Relaxed structures from a DFT study of Cu(hfac)2 adsorbed on Al-terminated θ-CuAl2(001) precovered with 2.7 C2H5 per nm²

They can include metastable forms and reference structures, such as a clean host or a free molecule. Learned potentials proposed many of the starting structures, and made any amorphous part.

A slab (Al80C10Cu30H25), relaxed in rev-vdW-DF2 with the first 60 atoms held:
145
Lattice="13.5152 0 0 0 13.5152 0 0 0 25" pbc="T T F"
Al 2.275 0.068 6
Al 5.474 0.428 6
Al 13.447 2.275 6
Al 3.131 2.635 6
Al 7.681 2.771 6
Al 10.88 3.131 6
Al 5.338 4.978 6
Al 8.537 5.338 6
Al 13.087 5.474 6
Al 2.771 5.834 6
Al 10.744 7.681 6
Al 0.428 8.041 6
Al 4.978 8.177 6
Al 8.177 8.537 6
Al 2.635 10.384 6
Al 5.834 10.744 6
Al 10.384 10.88 6
Al 0.068 11.24 6
Al 8.041 13.087 6
Al 11.24 13.447 6
Cu 0 0 7.218
Cu 9.461 1.352 7.218
Cu 5.406 2.703 7.218
Cu 1.352 4.055 7.218
Cu 10.812 5.406 7.218
Cu 6.758 6.758 7.218
Cu 2.703 8.109 7.218
Cu 12.164 9.461 7.218
Cu 8.109 10.812 7.218
Cu 4.055 12.164 7.218
Al 3.987 0.924 8.435
Al 7.186 1.284 8.435
Al 11.736 1.419 8.435
Al 1.419 1.779 8.435
Al 9.393 3.627 8.435
Al 12.591 3.987 8.435
Al 3.627 4.122 8.435
Al 6.826 4.482 8.435
Al 1.284 6.33 8.435
Al 4.482 6.69 8.435
Al 9.033 6.826 8.435
Al 12.232 7.186 8.435
Al 6.69 9.033 8.435
Al 9.889 9.393 8.435
Al 0.924 9.529 8.435
Al 4.122 9.889 8.435
Al 12.096 11.736 8.435
Al 1.779 12.096 8.435
Al 6.33 12.232 8.435
Al 9.529 12.591 8.435
Cu 0 0 9.653
Cu 9.461 1.352 9.653
Cu 5.406 2.703 9.653
Cu 1.352 4.055 9.653
Cu 10.812 5.406 9.653
Cu 6.758 6.758 9.653
Cu 2.703 8.109 9.653
Cu 12.164 9.461 9.653
Cu 8.109 10.812 9.653
Cu 4.055 12.164 9.653
Al 2.287 0.09 10.832
Al 5.494 0.402 10.79
Al 13.429 2.295 10.786
Al 7.685 2.796 10.831
Al 10.907 3.137 10.783
Al 5.317 4.966 10.786
Al 2.796 5.806 10.773
Al 10.71 7.674 10.776
Al 4.986 8.193 10.833
Al 8.188 8.517 10.786
Al 2.602 10.379 10.782
Al 0.077 11.214 10.795
Al 8.015 13.072 10.788
Al 11.234 13.432 10.836
Al 3.141 2.673 10.896
Al 8.554 5.375 10.896
Al 13.078 5.447 10.885
Al 0.423 8.046 10.87
Al 5.844 10.772 10.888
Al 10.375 10.866 10.858
Cu 9.458 1.339 12.118
Cu 5.388 2.69 12.14
Cu 6.767 6.738 12.14
Cu 2.685 8.11 12.125
Cu 12.169 9.463 12.143
Cu 8.09 10.809 12.146
Cu 4.061 12.143 12.136
Cu 13.508 13.506 12.122
Cu 1.349 4.042 12.152
Cu 10.804 5.396 12.155
Al 7.113 1.032 12.995
Al 11.808 1.657 12.989
Al 1.267 6.326 13.037
Al 4.401 6.447 12.991
Al 12.24 7.179 13.043
Al 9.796 9.13 13.002
Al 1.693 11.849 12.997
Al 3.948 0.889 13.072
Al 1.438 1.744 13.064
Al 9.361 3.6 13.072
Al 6.839 4.435 13.067
Al 6.651 9.002 13.07
Al 4.133 9.845 13.063
Al 12.049 11.746 13.092
Al 9.543 12.575 13.093
Al 3.536 3.872 13.529
Al 12.671 4.236 13.53
Al 8.943 6.561 13.539
Al 0.825 9.272 13.527
Al 6.229 11.972 13.53
C 3.548 3.715 15.539
C 12.776 4.417 15.537
C 8.832 6.411 15.546
C 0.808 9.042 15.531
C 6.192 11.788 15.537
H 5.625 3.082 15.836
H 5.404 4.845 15.845
H 13.51 5.202 15.791
H 8.631 5.368 15.844
H 6.773 7.106 15.837
H 2.666 7.907 15.793
H 0.142 8.209 15.814
H 5.703 10.842 15.825
H 0.59 2.716 15.929
H 3.111 2.753 15.853
H 2.865 4.503 15.907
H 11.793 4.792 15.877
H 9.844 6.654 15.921
H 7.984 8.405 15.887
H 2.885 9.666 15.869
H 0.342 9.962 15.931
H 8.236 11.066 15.86
H 5.537 12.601 15.902
H 8.082 12.834 15.915
H 12.381 2.325 16.064
C 2.198 8.844 16.142
C 4.941 3.889 16.151
C 7.797 7.353 16.168
C 7.576 11.889 16.184
C 13.129 3.112 16.258
H 2.17 8.806 17.244
H 4.919 3.885 17.253
H 7.801 7.312 17.27
H 7.528 11.855 17.285
H 13.189 3.244 17.351

A slab (Al80C10Cu30H25), relaxed in rev-vdW-DF2 with the first 60 atoms held:
145
Lattice="13.5152 0 0 0 13.5152 0 0 0 25" pbc="T T F"
Al 2.275 0.068 6
Al 5.474 0.428 6
Al 13.447 2.275 6
Al 3.131 2.635 6
Al 7.681 2.771 6
Al 10.88 3.131 6
Al 5.338 4.978 6
Al 8.537 5.338 6
Al 13.087 5.474 6
Al 2.771 5.834 6
Al 10.744 7.681 6
Al 0.428 8.041 6
Al 4.978 8.177 6
Al 8.177 8.537 6
Al 2.635 10.384 6
Al 5.834 10.744 6
Al 10.384 10.88 6
Al 0.068 11.24 6
Al 8.041 13.087 6
Al 11.24 13.447 6
Cu 0 0 7.218
Cu 9.461 1.352 7.218
Cu 5.406 2.703 7.218
Cu 1.352 4.055 7.218
Cu 10.812 5.406 7.218
Cu 6.758 6.758 7.218
Cu 2.703 8.109 7.218
Cu 12.164 9.461 7.218
Cu 8.109 10.812 7.218
Cu 4.055 12.164 7.218
Al 3.987 0.924 8.435
Al 7.186 1.284 8.435
Al 11.736 1.419 8.435
Al 1.419 1.779 8.435
Al 9.393 3.627 8.435
Al 12.591 3.987 8.435
Al 3.627 4.122 8.435
Al 6.826 4.482 8.435
Al 1.284 6.33 8.435
Al 4.482 6.69 8.435
Al 9.033 6.826 8.435
Al 12.232 7.186 8.435
Al 6.69 9.033 8.435
Al 9.889 9.393 8.435
Al 0.924 9.529 8.435
Al 4.122 9.889 8.435
Al 12.096 11.736 8.435
Al 1.779 12.096 8.435
Al 6.33 12.232 8.435
Al 9.529 12.591 8.435
Cu 0 0 9.653
Cu 9.461 1.352 9.653
Cu 5.406 2.703 9.653
Cu 1.352 4.055 9.653
Cu 10.812 5.406 9.653
Cu 6.758 6.758 9.653
Cu 2.703 8.109 9.653
Cu 12.164 9.461 9.653
Cu 8.109 10.812 9.653
Cu 4.055 12.164 9.653
Al 2.286 0.089 10.831
Al 5.493 0.401 10.791
Al 13.428 2.296 10.783
Al 7.683 2.795 10.832
Al 10.906 3.138 10.783
Al 5.319 4.965 10.785
Al 2.798 5.805 10.773
Al 10.71 7.674 10.777
Al 4.986 8.191 10.834
Al 8.188 8.517 10.784
Al 2.601 10.379 10.783
Al 0.076 11.213 10.795
Al 8.015 13.073 10.787
Al 11.233 13.432 10.836
Al 3.14 2.671 10.896
Al 8.553 5.375 10.897
Al 13.077 5.447 10.885
Al 0.423 8.045 10.87
Al 5.844 10.771 10.887
Al 10.374 10.865 10.858
Cu 9.458 1.34 12.118
Cu 5.386 2.688 12.141
Cu 6.768 6.737 12.139
Cu 2.687 8.108 12.126
Cu 12.167 9.462 12.144
Cu 8.089 10.809 12.145
Cu 4.059 12.141 12.137
Cu 13.505 13.505 12.121
Cu 1.349 4.042 12.15
Cu 10.804 5.395 12.156
Al 7.114 1.03 12.996
Al 11.808 1.659 12.988
Al 1.266 6.325 13.035
Al 4.403 6.441 12.993
Al 12.24 7.178 13.044
Al 9.793 9.131 13.003
Al 1.691 11.85 12.998
Al 3.943 0.887 13.072
Al 1.434 1.743 13.062
Al 9.356 3.6 13.07
Al 6.833 4.435 13.071
Al 6.658 8.998 13.073
Al 4.139 9.841 13.06
Al 12.045 11.746 13.091
Al 9.538 12.576 13.094
Al 3.532 3.869 13.53
Al 12.674 4.236 13.531
Al 8.943 6.561 13.539
Al 0.826 9.271 13.525
Al 6.228 11.971 13.529
C 3.516 3.695 15.538
C 12.789 4.424 15.538
C 8.835 6.397 15.545
C 0.822 9.053 15.53
C 6.184 11.778 15.535
H 2.976 2.783 15.841
H 5.51 2.841 15.847
H 0.071 5.147 15.783
H 8.723 5.339 15.84
H 6.722 6.91 15.832
H 2.784 8.114 15.801
H 0.244 8.158 15.818
H 5.637 10.863 15.818
H 0.46 2.624 15.944
H 2.918 4.55 15.907
H 5.481 4.616 15.861
H 11.842 4.882 15.876
H 9.82 6.725 15.925
H 7.814 8.309 15.886
H 0.263 9.923 15.922
H 2.822 9.888 15.864
H 8.179 10.928 15.854
H 5.582 12.628 15.906
H 8.136 12.701 15.915
H 12.225 2.376 16.084
C 2.224 9.001 16.143
C 4.915 3.715 16.16
C 7.719 7.243 16.166
C 7.572 11.789 16.181
C 13.035 3.102 16.27
H 2.199 8.968 17.245
H 4.883 3.712 17.263
H 7.726 7.203 17.268
H 7.523 11.754 17.282
H 13.108 3.239 17.362

A slab (Al80C10Cu30H25), relaxed in rev-vdW-DF2 with the first 60 atoms held:
145
Lattice="13.5152 0 0 0 13.5152 0 0 0 25" pbc="T T F"
Al 2.275 0.068 6
Al 5.474 0.428 6
Al 13.447 2.275 6
Al 3.131 2.635 6
Al 7.681 2.771 6
Al 10.88 3.131 6
Al 5.338 4.978 6
Al 8.537 5.338 6
Al 13.087 5.474 6
Al 2.771 5.834 6
Al 10.744 7.681 6
Al 0.428 8.041 6
Al 4.978 8.177 6
Al 8.177 8.537 6
Al 2.635 10.384 6
Al 5.834 10.744 6
Al 10.384 10.88 6
Al 0.068 11.24 6
Al 8.041 13.087 6
Al 11.24 13.447 6
Cu 0 0 7.218
Cu 9.461 1.352 7.218
Cu 5.406 2.703 7.218
Cu 1.352 4.055 7.218
Cu 10.812 5.406 7.218
Cu 6.758 6.758 7.218
Cu 2.703 8.109 7.218
Cu 12.164 9.461 7.218
Cu 8.109 10.812 7.218
Cu 4.055 12.164 7.218
Al 3.987 0.924 8.435
Al 7.186 1.284 8.435
Al 11.736 1.419 8.435
Al 1.419 1.779 8.435
Al 9.393 3.627 8.435
Al 12.591 3.987 8.435
Al 3.627 4.122 8.435
Al 6.826 4.482 8.435
Al 1.284 6.33 8.435
Al 4.482 6.69 8.435
Al 9.033 6.826 8.435
Al 12.232 7.186 8.435
Al 6.69 9.033 8.435
Al 9.889 9.393 8.435
Al 0.924 9.529 8.435
Al 4.122 9.889 8.435
Al 12.096 11.736 8.435
Al 1.779 12.096 8.435
Al 6.33 12.232 8.435
Al 9.529 12.591 8.435
Cu 0 0 9.653
Cu 9.461 1.352 9.653
Cu 5.406 2.703 9.653
Cu 1.352 4.055 9.653
Cu 10.812 5.406 9.653
Cu 6.758 6.758 9.653
Cu 2.703 8.109 9.653
Cu 12.164 9.461 9.653
Cu 8.109 10.812 9.653
Cu 4.055 12.164 9.653
Al 2.278 0.081 10.84
Al 5.488 0.401 10.786
Al 13.419 2.264 10.779
Al 7.683 2.783 10.841
Al 10.894 3.104 10.789
Al 5.311 4.966 10.78
Al 13.088 5.485 10.843
Al 2.789 5.806 10.786
Al 10.718 7.666 10.785
Al 4.982 8.192 10.839
Al 8.197 8.51 10.78
Al 2.609 10.371 10.789
Al 10.39 10.895 10.836
Al 0.085 11.214 10.781
Al 8.012 13.076 10.784
Al 3.139 2.662 10.889
Al 8.547 5.365 10.89
Al 0.437 8.068 10.892
Al 5.842 10.774 10.89
Al 11.248 13.476 10.888
Cu 9.465 1.329 12.143
Cu 5.384 2.69 12.138
Cu 1.358 4.035 12.14
Cu 10.791 5.387 12.147
Cu 6.768 6.741 12.134
Cu 2.684 8.095 12.145
Cu 12.17 9.44 12.133
Cu 8.091 10.801 12.137
Cu 4.058 12.143 12.145
Cu 13.492 13.504 12.135
Al 7.096 1.023 12.995
Al 12.509 3.715 12.998
Al 4.405 6.43 12.993
Al 9.805 9.135 12.991
Al 1.685 11.843 12.995
Al 3.942 0.893 13.073
Al 1.418 1.736 13.07
Al 9.338 3.593 13.069
Al 6.819 4.445 13.071
Al 1.238 6.297 13.066
Al 12.235 7.144 13.072
Al 6.66 8.999 13.068
Al 4.14 9.84 13.068
Al 12.069 11.697 13.073
Al 9.547 12.54 13.061
Al 11.632 1.145 13.539
Al 3.527 3.858 13.531
Al 8.945 6.558 13.534
Al 0.835 9.266 13.533
Al 6.232 11.964 13.535
C 11.602 0.935 15.544
C 3.517 3.681 15.538
C 8.832 6.419 15.542
C 0.739 9.075 15.538
C 6.248 11.776 15.542
H 10.952 0.09 15.831
H 2.961 2.778 15.842
H 5.499 2.795 15.838
H 8.642 5.375 15.845
H 6.766 7.089 15.837
H 0.918 8.024 15.823
H 12.081 8.987 15.819
H 5.803 10.813 15.842
H 8.324 11.132 15.823
H 13.481 13.355 15.828
H 0.149 1.604 15.885
H 11.116 1.849 15.931
H 2.936 4.546 15.909
H 5.497 4.571 15.856
H 9.842 6.673 15.915
H 7.96 8.405 15.869
H 1.596 9.654 15.929
H 12.743 10.63 15.877
H 5.571 12.564 15.922
H 8.107 12.895 15.87
C 12.992 0.771 16.164
C 4.918 3.678 16.156
C 7.788 7.353 16.16
C 12.948 9.58 16.157
C 7.642 11.933 16.155
H 12.959 0.745 17.266
H 4.891 3.673 17.258
H 7.798 7.323 17.263
H 12.964 9.54 17.259
H 7.622 11.905 17.258

A slab (Al80C10Cu30H25), relaxed in rev-vdW-DF2 with the first 60 atoms held:
145
Lattice="13.5152 0 0 0 13.5152 0 0 0 25" pbc="T T F"
Al 2.275 0.068 6
Al 5.474 0.428 6
Al 13.447 2.275 6
Al 3.131 2.635 6
Al 7.681 2.771 6
Al 10.88 3.131 6
Al 5.338 4.978 6
Al 8.537 5.338 6
Al 13.087 5.474 6
Al 2.771 5.834 6
Al 10.744 7.681 6
Al 0.428 8.041 6
Al 4.978 8.177 6
Al 8.177 8.537 6
Al 2.635 10.384 6
Al 5.834 10.744 6
Al 10.384 10.88 6
Al 0.068 11.24 6
Al 8.041 13.087 6
Al 11.24 13.447 6
Cu 0 0 7.218
Cu 9.461 1.352 7.218
Cu 5.406 2.703 7.218
Cu 1.352 4.055 7.218
Cu 10.812 5.406 7.218
Cu 6.758 6.758 7.218
Cu 2.703 8.109 7.218
Cu 12.164 9.461 7.218
Cu 8.109 10.812 7.218
Cu 4.055 12.164 7.218
Al 3.987 0.924 8.435
Al 7.186 1.284 8.435
Al 11.736 1.419 8.435
Al 1.419 1.779 8.435
Al 9.393 3.627 8.435
Al 12.591 3.987 8.435
Al 3.627 4.122 8.435
Al 6.826 4.482 8.435
Al 1.284 6.33 8.435
Al 4.482 6.69 8.435
Al 9.033 6.826 8.435
Al 12.232 7.186 8.435
Al 6.69 9.033 8.435
Al 9.889 9.393 8.435
Al 0.924 9.529 8.435
Al 4.122 9.889 8.435
Al 12.096 11.736 8.435
Al 1.779 12.096 8.435
Al 6.33 12.232 8.435
Al 9.529 12.591 8.435
Cu 0 0 9.653
Cu 9.461 1.352 9.653
Cu 5.406 2.703 9.653
Cu 1.352 4.055 9.653
Cu 10.812 5.406 9.653
Cu 6.758 6.758 9.653
Cu 2.703 8.109 9.653
Cu 12.164 9.461 9.653
Cu 8.109 10.812 9.653
Cu 4.055 12.164 9.653
Al 2.287 0.092 10.829
Al 5.497 0.402 10.789
Al 13.428 2.296 10.774
Al 7.681 2.794 10.835
Al 10.907 3.137 10.782
Al 5.32 4.964 10.778
Al 2.795 5.805 10.774
Al 10.706 7.677 10.771
Al 4.985 8.188 10.842
Al 8.185 8.518 10.786
Al 2.604 10.376 10.786
Al 0.081 11.214 10.794
Al 8.017 13.072 10.79
Al 11.234 13.436 10.841
Al 3.138 2.676 10.887
Al 8.55 5.375 10.897
Al 13.074 5.449 10.884
Al 0.427 8.046 10.87
Al 5.845 10.77 10.887
Al 10.375 10.869 10.857
Cu 9.463 1.345 12.122
Cu 5.383 2.687 12.144
Cu 1.345 4.046 12.149
Cu 6.764 6.737 12.141
Cu 2.692 8.099 12.133
Cu 12.172 9.467 12.14
Cu 8.093 10.806 12.146
Cu 4.065 12.145 12.136
Cu 13.507 13.504 12.12
Cu 10.802 5.395 12.152
Al 7.115 1.03 12.998
Al 11.823 1.671 12.99
Al 1.254 6.327 13.038
Al 4.397 6.399 12.991
Al 12.233 7.186 13.034
Al 9.8 9.134 13.002
Al 1.696 11.851 12.996
Al 3.935 0.892 13.056
Al 1.422 1.75 13.054
Al 9.347 3.606 13.065
Al 6.821 4.439 13.081
Al 6.655 8.999 13.071
Al 4.138 9.845 13.066
Al 12.047 11.747 13.089
Al 9.541 12.578 13.097
Al 12.672 4.249 13.54
Al 8.95 6.564 13.534
Al 0.832 9.272 13.524
Al 6.248 11.961 13.53
Al 3.514 3.814 13.562
C 12.684 4.526 15.541
C 8.862 6.394 15.54
C 0.833 9.065 15.53
C 6.133 11.801 15.537
C 3.385 3.74 15.571
H 12.252 5.521 15.749
H 2.94 4.717 15.841
H 8.81 5.332 15.834
H 6.728 6.79 15.844
H 0.292 8.149 15.823
H 2.829 8.203 15.809
H 5.929 10.757 15.827
H 4.076 12.499 15.828
H 5.291 0.279 15.89
H 1.584 2.531 15.895
H 4.429 3.78 15.937
H 0.222 4.575 15.873
H 9.832 6.774 15.913
H 7.74 8.248 15.884
H 0.24 9.915 15.918
H 2.802 9.978 15.855
H 7.145 12.038 15.915
H 10.864 3.401 16.02
H 3.096 1.63 16.089
C 2.236 9.072 16.143
H 12.35 2.447 16.161
C 7.708 7.18 16.168
C 5.099 12.741 16.164
C 2.623 2.609 16.263
C 11.924 3.452 16.325
H 2.213 9.05 17.245
H 7.727 7.144 17.271
H 5.1 12.693 17.266
H 2.563 2.756 17.355
H 11.94 3.642 17.411

A slab (Al80C20Cu31F12H27O4), relaxed in rev-vdW-DF2 with the first 60 atoms held:
174
Lattice="13.5152 0 0 0 13.5152 0 0 0 25" pbc="T T F"
Al 2.275 0.068 6
Al 5.474 0.428 6
Al 13.447 2.275 6
Al 3.131 2.635 6
Al 7.681 2.771 6
Al 10.88 3.131 6
Al 5.338 4.978 6
Al 8.537 5.338 6
Al 13.087 5.474 6
Al 2.771 5.834 6
Al 10.744 7.681 6
Al 0.428 8.041 6
Al 4.978 8.177 6
Al 8.177 8.537 6
Al 2.635 10.384 6
Al 5.834 10.744 6
Al 10.384 10.88 6
Al 0.068 11.24 6
Al 8.041 13.087 6
Al 11.24 13.447 6
Cu 0 0 7.218
Cu 9.461 1.352 7.218
Cu 5.406 2.703 7.218
Cu 1.352 4.055 7.218
Cu 10.812 5.406 7.218
Cu 6.758 6.758 7.218
Cu 2.703 8.109 7.218
Cu 12.164 9.461 7.218
Cu 8.109 10.812 7.218
Cu 4.055 12.164 7.218
Al 3.987 0.924 8.435
Al 7.186 1.284 8.435
Al 11.736 1.419 8.435
Al 1.419 1.779 8.435
Al 9.393 3.627 8.435
Al 12.591 3.987 8.435
Al 3.627 4.122 8.435
Al 6.826 4.482 8.435
Al 1.284 6.33 8.435
Al 4.482 6.69 8.435
Al 9.033 6.826 8.435
Al 12.232 7.186 8.435
Al 6.69 9.033 8.435
Al 9.889 9.393 8.435
Al 0.924 9.529 8.435
Al 4.122 9.889 8.435
Al 12.096 11.736 8.435
Al 1.779 12.096 8.435
Al 6.33 12.232 8.435
Al 9.529 12.591 8.435
Cu 0 0 9.653
Cu 9.461 1.352 9.653
Cu 5.406 2.703 9.653
Cu 1.352 4.055 9.653
Cu 10.812 5.406 9.653
Cu 6.758 6.758 9.653
Cu 2.703 8.109 9.653
Cu 12.164 9.461 9.653
Cu 8.109 10.812 9.653
Cu 4.055 12.164 9.653
Al 2.313 0.138 10.693
Al 3.163 2.64 10.745
Al 13.396 2.296 10.802
Al 7.718 2.832 10.756
Al 5.373 4.967 10.847
Al 8.573 5.386 10.836
Al 2.831 5.804 10.775
Al 0.401 8.027 10.846
Al 2.531 10.439 10.781
Al 8.016 13.104 10.785
Al 11.249 13.406 10.756
Al 5.463 0.449 10.861
Al 10.857 3.164 10.861
Al 13.065 5.424 10.863
Al 10.725 7.686 10.923
Al 5.009 8.144 10.94
Al 8.218 8.52 10.87
Al 5.867 10.698 10.878
Al 10.402 10.831 10.857
Al 0.017 11.252 10.932
Cu 0.009 0.025 12.089
Cu 9.482 1.419 12.088
Cu 5.424 2.668 12.124
Cu 1.325 4.011 12.07
Cu 2.684 8.135 12.067
Cu 4.109 12.21 12.117
Cu 10.836 5.345 12.202
Cu 6.79 6.771 12.19
Cu 12.195 9.491 12.249
Cu 8.186 10.808 12.172
Al 1.721 1.712 12.895
Al 11.818 1.575 12.986
Al 7.051 4.322 12.999
Al 4.113 9.94 12.965
Al 1.879 12.263 12.99
Al 9.767 12.691 12.97
Al 7.246 1.262 13.055
Al 3.582 4.009 13.061
Al 1.362 6.24 13.07
Al 12.359 7.108 13.056
Al 6.426 12.308 13.064
Al 4.561 6.438 13.231
Al 6.945 9.002 13.33
Al 8.91 6.289 13.439
Al 0.914 9.386 13.41
Al 4.265 0.852 13.535
Al 12.778 4.184 13.54
Al 12.313 11.841 13.494
Al 9.678 3.459 13.587
Al 10.138 10.082 13.595
O 1.303 11.096 14.304
Cu 2.831 7.872 14.452
O 4.474 9.442 14.636
O 4.373 6.607 15.058
O 0.941 8.591 15.08
C 0.129 11.482 15.145
C 5.804 9.29 15.165
F 6.177 11.705 15.227
F 1.054 0.207 15.251
H 1.919 4.099 15.438
C 9.049 6.777 15.371
H 11.121 7.499 15.425
C 4.482 0.815 15.537
C 13.245 4.082 15.508
H 8.526 7.732 15.532
H 8.75 1.127 15.598
C 9.733 3.088 15.575
C 10.034 10.131 15.608
H 13.18 3.002 15.743
H 1.198 5.698 15.721
H 5.556 0.761 15.786
H 7.624 2.501 15.772
H 4.228 2.974 15.85
H 9.009 12.07 15.795
H 10.721 2.689 15.859
C 1.091 4.621 15.943
H 8.426 6.02 15.88
H 9.202 9.493 15.936
H 4.037 13.387 15.899
C 8.631 2.132 16.041
H 10.919 5.828 15.962
C 10.445 6.818 15.976
C 5.288 6.959 15.997
H 10.95 9.655 15.989
C 6.047 10.528 16.014
H 10.76 12.161 16.039
C 0.536 12.694 15.991
H 2.745 2.026 16.094
H 9.628 4.055 16.096
H 12.442 4.562 16.09
C 5.952 8.124 16.069
C 3.837 2.015 16.233
C 0.362 9.181 16.151
C 13.386 10.431 16.167
C 9.876 11.53 16.215
F 6.079 4.75 16.333
F 7.176 10.473 16.74
F 12.976 13.189 16.651
H 6.678 8.22 16.875
F 5.033 10.807 16.851
F 1.489 12.416 16.917
H 1.258 4.513 17.029
C 5.536 5.838 16.975
H 10.44 7.167 17.022
H 8.632 1.998 17.136
F 13.176 7.123 17.13
H 12.869 10.759 17.068
H 4.026 2.013 17.32
H 9.718 11.481 17.306
C 0.324 8.287 17.365
F 4.386 5.408 17.546
F 1.591 7.939 17.729
F 6.392 6.175 17.964
F 13.25 8.876 18.428

A slab (Al80C20Cu31F12H27O4), relaxed in rev-vdW-DF2 with the first 60 atoms held:
174
Lattice="13.5152 0 0 0 13.5152 0 0 0 25" pbc="T T F"
Al 2.275 0.068 6
Al 5.474 0.428 6
Al 13.447 2.275 6
Al 3.131 2.635 6
Al 7.681 2.771 6
Al 10.88 3.131 6
Al 5.338 4.978 6
Al 8.537 5.338 6
Al 13.087 5.474 6
Al 2.771 5.834 6
Al 10.744 7.681 6
Al 0.428 8.041 6
Al 4.978 8.177 6
Al 8.177 8.537 6
Al 2.635 10.384 6
Al 5.834 10.744 6
Al 10.384 10.88 6
Al 0.068 11.24 6
Al 8.041 13.087 6
Al 11.24 13.447 6
Cu 0 0 7.218
Cu 9.461 1.352 7.218
Cu 5.406 2.703 7.218
Cu 1.352 4.055 7.218
Cu 10.812 5.406 7.218
Cu 6.758 6.758 7.218
Cu 2.703 8.109 7.218
Cu 12.164 9.461 7.218
Cu 8.109 10.812 7.218
Cu 4.055 12.164 7.218
Al 3.987 0.924 8.435
Al 7.186 1.284 8.435
Al 11.736 1.419 8.435
Al 1.419 1.779 8.435
Al 9.393 3.627 8.435
Al 12.591 3.987 8.435
Al 3.627 4.122 8.435
Al 6.826 4.482 8.435
Al 1.284 6.33 8.435
Al 4.482 6.69 8.435
Al 9.033 6.826 8.435
Al 12.232 7.186 8.435
Al 6.69 9.033 8.435
Al 9.889 9.393 8.435
Al 0.924 9.529 8.435
Al 4.122 9.889 8.435
Al 12.096 11.736 8.435
Al 1.779 12.096 8.435
Al 6.33 12.232 8.435
Al 9.529 12.591 8.435
Cu 0 0 9.653
Cu 9.461 1.352 9.653
Cu 5.406 2.703 9.653
Cu 1.352 4.055 9.653
Cu 10.812 5.406 9.653
Cu 6.758 6.758 9.653
Cu 2.703 8.109 9.653
Cu 12.164 9.461 9.653
Cu 8.109 10.812 9.653
Cu 4.055 12.164 9.653
Al 2.32 0.185 10.692
Al 5.528 0.436 10.748
Al 13.407 2.289 10.765
Al 10.905 3.134 10.759
Al 5.339 4.978 10.799
Al 8.545 5.354 10.834
Al 2.818 5.799 10.793
Al 0.396 8.015 10.83
Al 2.513 10.43 10.751
Al 8.048 13.103 10.786
Al 11.237 13.417 10.798
Al 3.184 2.725 10.889
Al 7.671 2.748 10.891
Al 13.077 5.412 10.875
Al 10.704 7.71 10.894
Al 8.205 8.542 10.877
Al 5.873 10.716 10.91
Al 10.392 10.842 10.852
Al 0.002 11.249 10.918
Al 5.004 8.145 10.954
Cu 9.459 1.363 12.104
Cu 1.337 4.01 12.108
Cu 10.832 5.401 12.128
Cu 2.663 8.115 12.058
Cu 4.095 12.168 12.081
Cu 13.472 13.514 12.096
Cu 5.428 2.694 12.176
Cu 6.792 6.806 12.208
Cu 12.19 9.487 12.218
Cu 8.162 10.845 12.165
Al 1.483 1.709 12.939
Al 1.839 12.196 12.943
Al 4.007 0.882 13.048
Al 11.803 1.658 13.01
Al 12.35 7.123 13.023
Al 4.059 9.925 12.959
Al 6.445 12.532 12.977
Al 9.74 12.66 13.027
Al 9.435 3.595 13.052
Al 6.88 4.442 13.062
Al 1.35 6.226 13.092
Al 4.501 6.334 13.159
Al 6.876 9.076 13.301
Al 0.89 9.328 13.4
Al 3.454 3.703 13.546
Al 12.701 4.22 13.546
Al 8.907 6.314 13.479
Al 10.105 9.998 13.533
Al 12.287 11.799 13.497
Al 7.317 1.497 13.561
O 1.294 11.024 14.275
Cu 2.825 7.822 14.445
O 4.344 9.414 14.643
O 4.399 6.558 15.001
O 0.868 8.516 15.056
C 5.701 9.323 15.117
C 0.136 11.432 15.12
F 1.233 0.071 15.257
F 5.75 11.739 15.314
C 9.316 6.483 15.434
C 3.11 3.374 15.506
C 12.961 4.427 15.535
H 10.264 7.038 15.52
C 9.96 9.787 15.524
C 7.574 1.665 15.555
H 2.026 3.187 15.582
H 9.387 0.435 15.726
H 3.69 1.27 15.741
H 9.701 2.171 15.668
H 10.157 4.469 15.654
H 0.441 4.876 15.702
H 9.048 9.217 15.758
H 7.222 2.649 15.9
H 12.24 5.173 15.899
C 5.339 6.946 15.903
H 8.55 7.105 15.921
H 10.803 9.161 15.855
H 6.883 0.92 15.991
H 0.031 2.359 15.991
H 3.282 4.337 16.013
C 5.952 8.141 15.968
C 5.891 10.549 16.007
H 9.112 11.761 15.958
C 0.576 12.62 15.979
C 8.998 1.414 16.052
C 0.239 9.108 16.098
C 13.325 10.379 16.116
H 10.865 11.695 16.142
C 3.883 2.257 16.205
H 4.967 2.424 16.177
H 11.827 2.68 16.23
H 8.477 4.609 16.204
C 9.438 5.139 16.157
C 12.831 3.126 16.329
F 6.007 4.707 16.278
C 9.941 11.116 16.287
F 7.11 10.588 16.588
F 13.015 13.208 16.554
H 6.697 8.264 16.754
C 5.642 5.869 16.911
F 12.44 7.307 16.926
F 4.972 10.608 16.997
H 12.764 10.71 16.99
F 1.436 12.291 16.973
H 9.065 1.44 17.154
H 9.801 5.267 17.192
C 13.465 8.161 17.236
H 3.592 2.16 17.265
H 13.013 3.284 17.405
H 9.814 10.959 17.372
F 1.028 7.388 17.513
F 4.558 5.566 17.667
F 6.647 6.191 17.753
F 13.105 8.802 18.369
